Relaxed structures: C2/m Sr2Ru3O10(10-1) on P4mm BaTiO3(100)

1 cell of Sr2Ru3O10(10-1) on 4 of BaTiO3(100), with [010] along [011]; the film is strained by +2.7% and −0.6% in the plane and −0.5% along its normal. The learned potential PET-MAD placed the film on the substrate, for up to three pairs of terminations. DFT then relaxed up to 6 Å on each side of the interface, with the rest of the substrate held and the rest of the film rigid, and the same atoms of each slab alone.

The interface (20 Ba, 100 O, 12 Ru, 8 Sr and 20 Ti atoms), relaxed in r2SCAN+rVV10:
160
Lattice="3.9762 4.0379 0 -7.9523 8.0758 0 0 0 44.8" pbc="T T F"
O -1.995 6.006 6.939
O 1.981 6.006 6.939
O -5.971 10.044 6.939
O -1.995 10.044 6.939
Ba 0.01 0.02 6.985
Ba -3.967 4.058 6.985
Ba 0.01 4.058 6.985
Ba -3.966 8.096 6.985
Ti -1.972 2.074 8.832
Ti 2.004 2.074 8.832
O -1.99 3.969 8.842
O 1.986 3.969 8.842
Ti -5.949 6.112 8.832
Ti -1.972 6.112 8.832
O -5.966 8.007 8.842
O -1.99 8.007 8.842
O -0.009 1.98 8.85
O -3.985 6.018 8.85
O -0.009 6.018 8.85
O -3.985 10.056 8.85
Ba 0.004 0.014 10.89
Ba -3.973 4.052 10.89
Ba 0.004 4.052 10.89
O -1.99 6.01 10.88
O 1.986 6.01 10.88
Ba -3.973 8.089 10.89
O -5.966 10.048 10.88
O -1.99 10.048 10.88
O 0 1.974 12.85
Ti -1.988 2.087 12.85
Ti 1.988 2.087 12.85
O -1.988 3.953 12.85
O 1.988 3.953 12.85
O -3.976 6.012 12.85
O 0 6.012 12.85
Ti -5.964 6.125 12.85
Ti -1.988 6.125 12.85
O -5.964 7.991 12.85
O -1.988 7.991 12.85
O -3.976 10.05 12.85
Ba 0 0.013 14.838
Ba -3.976 4.051 14.838
Ba 0 4.051 14.838
O -1.988 6.012 14.838
O 1.988 6.012 14.838
Ba -3.976 8.088 14.838
O -5.964 10.05 14.838
O -1.988 10.05 14.838
O 0 1.974 16.826
Ti -1.988 2.087 16.826
Ti 1.988 2.087 16.826
O -1.988 3.953 16.826
O 1.988 3.953 16.826
O -3.976 6.012 16.826
O 0 6.012 16.826
Ti -5.964 6.125 16.826
Ti -1.988 6.125 16.826
O -5.964 7.991 16.826
O -1.988 7.991 16.826
O -3.976 10.05 16.826
Ba 0 0.013 18.814
Ba -3.976 4.051 18.814
Ba 0 4.051 18.814
O -1.988 6.012 18.814
O 1.988 6.012 18.814
Ba -3.976 8.088 18.814
O -5.964 10.05 18.814
O -1.988 10.05 18.814
O 0.076 1.94 20.787
Ti -2.047 2.086 20.815
Ti 1.941 2.064 20.752
O -1.978 3.947 20.775
O 2.019 3.905 20.813
O -3.969 6.03 20.805
O 0.025 6.01 20.792
Ti -6.015 6.142 20.82
Ti -2.049 6.154 20.801
O -5.95 7.993 20.817
O -1.983 8.011 20.815
O -3.94 10.041 20.833
O -1.891 1.956 22.696
Ba -0.035 3.997 22.709
O -2.01 6.04 22.739
Ba -3.96 4.041 22.758
O -6.016 6.11 22.891
Ba -3.988 8.094 22.91
O -5.965 10.012 22.906
Ba -3.985 12.07 22.893
O 0.052 6.038 24.368
O -1.87 4.093 24.703
Ti -1.915 5.923 24.704
O -3.927 6.096 24.696
O -1.921 8.117 24.696
Ti 1.787 2.11 24.76
O 1.899 4.009 24.766
Ti 1.846 5.929 24.766
Ti -1.775 9.871 24.847
O -0.053 2.05 24.851
O -5.994 8.138 25.09
O -4.104 9.997 25.112
O -1.246 6.204 26.498
O -3.528 4.588 26.576
O 1.551 6.134 26.55
O -2.124 10.155 26.838
O 1.801 2.051 26.922
Sr -0.261 3.68 26.961
O -4.062 8.014 27.142
Ru -5.985 8.12 27.059
Ru -4.157 9.917 27.073
O -3.869 11.785 27.157
Ru 0.099 7.189 27.439
Sr -2.78 6.178 28.397
O -1.161 8.063 28.49
O -2.317 3.715 28.57
O -0.036 5.729 28.618
O -6.089 8.042 29.015
O -4.077 9.893 29.142
O -0.082 3.565 30.058
O 2.187 5.391 30.12
O -3.774 7.346 30.203
Ru -1.965 3.255 30.409
Ru 0.238 5.437 30.445
Ru -4.939 8.704 30.372
Sr -1.645 9.208 30.552
O -1.699 5.191 30.779
O 0.131 7.354 30.826
Sr -4.051 11.854 30.777
O -6.231 9.798 31.055
O -5.723 7.398 31.765
O -3.783 9.432 31.788
O -1.501 3.071 32.313
O 0.532 5.072 32.299
O -3.262 6.947 32.913
O -1.457 9.13 33.004
O 3.08 4.62 33.19
Sr 1.163 2.388 33.371
Ru 1.765 5.834 33.505
Ru -5.098 6.9 33.576
Ru -3.256 8.778 33.585
Sr -1.654 5.274 33.669
O -5.131 8.771 34.142
O -2.97 10.626 34.102
O 0.591 6.944 34.325
O 1.024 4.44 34.84
O -0.87 2.622 34.863
O -4.555 6.223 35.27
O -2.599 8.241 35.284
O -2.181 5.867 36.11
Sr -0.174 7.79 36.508
Ru -0.569 2.18 36.593
O 1.345 2.272 36.592
Ru 1.409 4.186 36.59
Sr -2.764 10.402 36.612
Ru -3.418 7.043 36.783
O -4.678 8.281 36.784
O 3.311 4.313 36.864
O 1.577 6.025 37.197
O -0.247 3.848 37.414
O -4.293 5.887 37.826
O -2.292 7.943 37.84

The strained slab of C2/m Sr2Ru3O10(10-1) alone (40 O, 12 Ru and 8 Sr atoms), relaxed in r2SCAN+rVV10:
60
Lattice="3.9762 4.0379 0 -7.9523 8.0758 0 0 0 25.6" pbc="T T F"
O -2.951 4.551 6.996
O -0.94 6.516 7
O -3.012 10.647 7.414
O -4.705 8.35 7.825
O 1.448 2.042 7.998
O 1.524 6.231 8.011
Ru 0.195 7.403 8.011
Sr -0.445 3.987 8.308
Ru -6.615 8.224 8.294
Ru -4.622 10.265 8.292
O 3.377 4.119 8.442
Sr -3.016 6.605 8.483
O -1.009 8.604 8.738
O -0.576 6.186 9.519
O -2.631 4.177 9.561
O -6.335 7.838 10.046
O -4.293 10.041 10.056
O -3.762 7.533 10.617
O 1.934 5.663 10.749
O -0.252 3.825 10.753
Sr -1.645 9.209 11.195
Ru -2.115 3.5 11.276
Ru 0.06 5.699 11.266
Ru -5.013 8.635 11.355
Sr 3.59 3.96 11.568
O 1.649 1.812 11.776
O -1.773 5.342 11.825
O 0.015 7.537 11.894
O -5.727 7.373 12.545
O -3.787 9.406 12.568
O -1.506 3.045 13.093
O 0.527 5.046 13.079
O -3.267 6.922 13.693
O -1.462 9.104 13.784
O 3.075 4.594 13.97
Sr 1.158 2.362 14.151
Ru 1.761 5.808 14.285
Sr -1.658 5.248 14.449
Ru -5.102 6.874 14.356
Ru -3.26 8.753 14.365
O -5.136 8.745 14.922
O -2.975 10.6 14.882
O 0.587 6.918 15.105
O -0.875 2.596 15.643
O 1.019 4.414 15.62
O -4.56 6.197 16.05
O -2.603 8.215 16.064
O -2.185 5.842 16.89
Sr -0.178 7.764 17.288
Ru -0.573 2.155 17.373
O 1.341 2.246 17.372
Ru 1.405 4.16 17.37
Sr -2.769 10.376 17.392
O 3.306 4.287 17.643
Ru -3.423 7.017 17.563
O -4.682 8.255 17.564
O 1.572 6 17.977
O -0.252 3.822 18.194
O -4.298 5.861 18.606
O -2.296 7.918 18.619

The interface (20 Ba, 100 O, 12 Ru, 8 Sr and 20 Ti atoms), relaxed in r2SCAN+rVV10:
160
Lattice="3.9762 4.0379 0 -7.9523 8.0758 0 0 0 44.8" pbc="T T F"
O -1.995 6.006 6.636
O 1.981 6.006 6.636
O -5.971 10.044 6.636
O -1.995 10.044 6.636
Ba 0.01 0.02 6.681
Ba -3.967 4.058 6.681
Ba 0.01 4.058 6.681
Ba -3.966 8.096 6.681
O -0.009 1.98 8.547
Ti -1.972 2.074 8.529
Ti 2.004 2.074 8.529
O -1.99 3.969 8.539
O 1.986 3.969 8.539
O -3.985 6.018 8.547
O -0.009 6.018 8.547
Ti -5.949 6.112 8.529
Ti -1.972 6.112 8.529
O -5.966 8.007 8.539
O -1.99 8.007 8.539
O -3.985 10.056 8.547
Ba 0.004 0.014 10.586
Ba -3.973 4.052 10.586
Ba 0.004 4.052 10.586
O -1.99 6.01 10.576
O 1.986 6.01 10.576
Ba -3.973 8.089 10.586
O -5.966 10.048 10.576
O -1.99 10.048 10.576
O 0 1.974 12.547
Ti -1.988 2.087 12.547
Ti 1.988 2.087 12.547
O -1.988 3.953 12.547
O 1.988 3.953 12.547
O -3.976 6.012 12.547
O 0 6.012 12.547
Ti -5.964 6.125 12.547
Ti -1.988 6.125 12.547
O -5.964 7.991 12.547
O -1.988 7.991 12.547
O -3.976 10.05 12.547
Ba 0 0.013 14.535
Ba -3.976 4.051 14.535
Ba 0 4.051 14.535
O -1.988 6.012 14.535
O 1.988 6.012 14.535
Ba -3.976 8.088 14.535
O -5.964 10.05 14.535
O -1.988 10.05 14.535
O 0 1.974 16.523
Ti -1.988 2.087 16.523
Ti 1.988 2.087 16.523
O -1.988 3.953 16.523
O 1.988 3.953 16.523
O -3.976 6.012 16.523
O 0 6.012 16.523
Ti -5.964 6.125 16.523
Ti -1.988 6.125 16.523
O -5.964 7.991 16.523
O -1.988 7.991 16.523
O -3.976 10.05 16.523
Ba 0 0.013 18.511
Ba -3.976 4.051 18.511
Ba 0 4.051 18.511
O -1.988 6.012 18.511
O 1.988 6.012 18.511
Ba -3.976 8.088 18.511
O -5.964 10.05 18.511
O -1.988 10.05 18.511
O -0.04 1.978 20.452
Ti -1.923 2.122 20.48
Ti 2.047 2.091 20.468
O 1.975 3.939 20.482
O -2.001 3.962 20.496
O -4.013 5.998 20.494
O -0.047 6.022 20.529
Ti -5.906 6.122 20.507
Ti -1.936 6.138 20.509
O -5.978 7.966 20.491
O -2.013 7.981 20.513
O -4.017 10.032 20.517
O 1.895 1.953 22.439
O -1.939 1.988 22.45
Ba 0.049 4.073 22.492
O -2.064 6.007 22.544
Ba -7.94 8.082 22.453
O -1.966 10.037 22.516
Ba -3.983 4.114 22.578
Ba -3.962 8.013 22.573
O -4.079 9.993 24.228
Ti 2.036 2.095 24.332
O 0.02 6.062 24.27
Ti -1.913 2.19 24.362
O 2.079 3.895 24.413
O -1.949 3.981 24.439
Ti -6.035 6.139 24.495
Ti -1.764 6.12 24.49
O -2.044 7.872 24.54
O -6.172 7.987 24.51
O -0.02 1.976 24.56
O -4.251 6.002 24.863
O 1.759 5.645 26.201
Sr 0.001 0.278 26.367
O -5.482 9.918 26.399
O -2.796 10.089 26.409
O -1.167 5.633 26.707
O -3.372 3.847 26.8
Sr -4.599 5.807 27.401
Ru 0.555 6.068 27.534
Ru -4.226 9.357 27.521
Ru -1.667 3.885 27.603
O -3.254 7.9 27.872
O 0.18 4.297 28.111
O -1.611 2.244 28.458
O -3.774 10.714 28.623
O -5.611 8.742 28.692
O -2.167 4.903 29.132
O -0.136 6.813 29.197
O -4.572 5.32 29.901
O -0.096 0.753 29.992
O 1.65 3.01 29.973
Sr -2.722 7.429 30.387
Ru -6.242 9.165 30.422
Ru -3.393 4.038 30.453
Ru -4.449 11.079 30.481
Sr -0.079 4.707 30.656
O -2.023 2.936 30.963
O -6.527 7.352 30.965
O -4.339 9.236 30.973
O -2.613 5.321 31.714
O -0.577 7.325 31.736
O 3.061 3.609 32.247
O 1.118 1.572 32.262
O -5.102 5.784 32.932
O 0.569 4.071 33.019
O -2.935 7.624 32.992
Sr -1.47 2.281 33.405
Ru 1.843 2.846 33.5
Ru -3.238 5.766 33.468
Ru -1.123 7.958 33.513
Sr -6.724 7.535 33.577
O -1.426 6.129 34.04
O -3.217 3.92 34.078
O -4.907 9.649 34.115
O 2.764 4.132 34.709
O 0.616 2.192 34.889
O -3.719 6.39 35.275
O -1.682 8.545 35.306
O 0.332 4.672 35.916
O -1.69 2.424 36.128
Sr -4.185 9.029 36.341
Ru 2.116 4.506 36.422
O -6.307 6.814 36.407
Sr -1.439 6.325 36.532
Ru -4.859 5.784 36.608
Ru 0.114 2.73 36.67
O 2.11 2.704 37.047
O -0.226 0.963 37.242
O -3.772 6.91 37.603
O -0.754 8.457 37.695
O -0.181 3.637 38.122

The strained slab of C2/m Sr2Ru3O10(10-1) alone (40 O, 12 Ru and 8 Sr atoms), relaxed in r2SCAN+rVV10:
60
Lattice="3.9762 4.0379 0 -7.9523 8.0758 0 0 0 25.6" pbc="T T F"
O 2.061 4.746 6.559
O -5.449 9.229 7.107
O -0.816 5.418 7.17
O -3.06 3.502 7.416
Ru 1.083 5.679 7.605
O -2.891 10.033 7.561
Sr 0.324 0.432 8.08
Ru -1.387 4.201 8.419
Ru -4.335 9.256 8.423
O -1.203 2.374 8.497
Sr -0.95 8.801 8.455
O -3.296 7.848 8.871
O 0.466 4.684 9.034
O -4.17 10.704 9.531
O -5.742 8.704 9.663
O -2.321 4.794 9.833
O -0.649 7.009 10.187
O -0.311 0.775 10.85
O -4.568 5.461 10.826
O 1.386 3.015 10.945
Ru -3.627 4.002 11.387
Sr -3.034 7.398 11.359
Ru -6.416 9.194 11.383
Ru -4.68 11.111 11.431
Sr -0.277 4.81 11.57
O -2.209 2.976 11.779
O -6.746 7.38 11.91
O -4.538 9.278 11.959
O -2.794 5.337 12.663
O -0.758 7.341 12.685
O 0.937 1.589 13.21
O 2.88 3.625 13.196
O -5.283 5.8 13.881
O -3.116 7.64 13.941
O 0.389 4.087 13.968
Sr -1.65 2.298 14.353
Ru 1.662 2.862 14.449
Ru -3.419 5.782 14.417
Sr -6.905 7.551 14.526
Ru -1.304 7.975 14.461
O -3.398 3.936 15.027
O -1.607 6.145 14.989
O -5.088 9.666 15.064
O 2.583 4.148 15.658
O 0.435 2.208 15.837
O -3.9 6.406 16.224
O -1.862 8.562 16.254
O 0.151 4.689 16.865
O -1.871 2.44 17.077
Sr -4.366 9.045 17.289
Ru 1.935 4.523 17.37
O -6.488 6.83 17.356
Sr -1.619 6.342 17.481
Ru -0.067 2.746 17.619
Ru -5.04 5.8 17.557
O 1.929 2.72 17.995
O -0.407 0.979 18.19
O -3.952 6.926 18.551
O -0.935 8.473 18.644
O -0.362 3.653 19.07

The interface (20 Ba, 100 O, 12 Ru, 8 Sr and 20 Ti atoms), relaxed in r2SCAN+rVV10:
160
Lattice="3.9762 4.0379 0 -7.9523 8.0758 0 0 0 44.8" pbc="T T F"
O 0.096 1.929 6.566
O -1.941 3.887 6.588
O 2.035 3.887 6.588
O -3.88 5.967 6.566
O 0.096 5.967 6.566
O -5.917 7.925 6.588
O -1.941 7.925 6.588
O -3.88 10.005 6.566
Ti -2.064 2.096 6.698
Ti 1.912 2.096 6.698
Ti -6.04 6.134 6.698
Ti -2.064 6.134 6.698
Ba -0.019 4.047 8.498
Ba 3.957 4.047 8.498
Ba -3.995 8.085 8.498
Ba -0.019 8.085 8.498
O -1.966 6.004 8.578
O 2.011 6.004 8.578
O -5.942 10.042 8.578
O -1.966 10.042 8.578
O 0.048 1.962 10.566
Ti -2.057 2.101 10.583
Ti 1.919 2.101 10.583
O -1.969 3.935 10.568
O 2.007 3.935 10.568
O -3.928 6 10.566
O 0.048 6 10.566
Ti -6.033 6.139 10.583
Ti -2.057 6.139 10.583
O -5.945 7.973 10.568
O -1.969 7.973 10.568
O -3.928 10.038 10.566
Ba 0 0.013 12.551
Ba -3.976 4.051 12.551
Ba 0 4.051 12.551
O -1.988 6.012 12.551
O 1.988 6.012 12.551
Ba -3.976 8.088 12.551
O -5.964 10.05 12.551
O -1.988 10.05 12.551
O 0 1.974 14.539
Ti -1.988 2.087 14.539
Ti 1.988 2.087 14.539
O -1.988 3.953 14.539
O 1.988 3.953 14.539
O -3.976 6.012 14.539
O 0 6.012 14.539
Ti -5.964 6.125 14.539
Ti -1.988 6.125 14.539
O -5.964 7.991 14.539
O -1.988 7.991 14.539
O -3.976 10.05 14.539
Ba 0 0.013 16.527
Ba -3.976 4.051 16.527
Ba 0 4.051 16.527
O -1.988 6.012 16.527
O 1.988 6.012 16.527
Ba -3.976 8.088 16.527
O -5.964 10.05 16.527
O -1.988 10.05 16.527
O 0 1.974 18.516
Ti -1.988 2.087 18.516
Ti 1.988 2.087 18.516
O -1.988 3.953 18.516
O 1.988 3.953 18.516
O -3.976 6.012 18.516
O 0 6.012 18.516
Ti -5.964 6.125 18.516
Ti -1.988 6.125 18.516
O -5.964 7.991 18.516
O -1.988 7.991 18.516
O -3.976 10.05 18.516
O 1.987 6.008 20.443
Ba -3.987 4.053 20.519
Ba 0.004 4.053 20.495
O -1.998 6.023 20.461
Ba -7.942 8.077 20.513
Ba -3.964 8.07 20.508
O -5.958 10.04 20.451
O -1.978 10.038 20.461
O 0.003 1.992 22.485
Ti -1.966 2.097 22.524
O -1.993 3.996 22.478
O 2.009 3.965 22.507
O -3.971 6.013 22.547
O -0.016 6.024 22.473
O -5.961 7.99 22.507
O -3.962 10.038 22.495
Ti 2.003 2.077 22.555
Ti -5.965 6.114 22.592
Ti -1.966 6.083 22.605
O -1.988 7.988 22.568
O 1.942 6.059 24.327
Ba 0.081 4.037 24.444
Ba -3.994 8.097 24.401
O -5.948 10.008 24.38
O -1.945 5.957 24.494
Ba 0.006 8.065 24.537
O -1.985 10.062 24.453
Ba -0.037 0.06 24.602
O -0.529 2.419 26.558
O 1.847 4.244 26.592
O 0.724 6.615 26.959
O -3.314 7.237 27.238
O -2.951 10.829 27.152
O -5.083 8.964 27.478
Ru 2.172 5.732 27.573
O -1.205 9.114 27.578
Ru -5.163 7.019 27.766
Ru -3.143 9.077 27.782
Sr -1.412 5.585 27.928
Sr 1.189 2.649 28.395
O -0.68 0.712 28.675
O -1.427 3.189 28.858
O 0.786 5.13 28.959
O -5.268 7.097 29.583
O -3.208 9.202 29.585
O -5.747 9.656 30.314
O -1.481 5.349 30.373
O 0.272 7.531 30.39
Ru -1.776 3.44 30.748
Ru 0.416 5.613 30.788
Ru -4.528 8.421 30.888
Sr -3.951 11.901 30.86
O 0.109 3.715 31.179
O 2.295 5.589 31.227
Sr -1.328 9.211 31.295
O -3.22 7.223 31.405
O -5.738 7.658 32.136
O -3.798 9.691 32.114
O -2.1 3.942 32.648
O -0.067 5.943 32.662
O 1.694 2.067 33.262
O -4.087 11.998 33.353
O -0.672 8.432 33.538
Sr -2.731 6.626 33.719
Ru 0.642 7.218 33.853
Ru -6.265 8.311 33.934
Ru -4.423 10.19 33.925
Sr 0.085 3.74 34.017
O -4.389 8.319 34.491
O -2.574 10.502 34.451
O 1.817 6.108 34.674
O -2.592 4.574 35.188
O -0.698 6.393 35.212
O -6.922 8.849 35.632
O -4.966 10.867 35.618
O 0.612 3.147 36.459
Ru -2.978 4.828 36.938
Sr 2.581 5.262 36.856
O -2.914 6.742 36.941
Ru -1 6.833 36.942
Sr -2.78 10.726 36.961
Ru 1.85 1.971 37.132
O -4.843 8.809 37.132
O -0.903 8.739 37.212
O 0.831 7.026 37.546
O -1.321 5.166 37.763
O 0.723 1.071 38.188
O 2.725 3.127 38.175
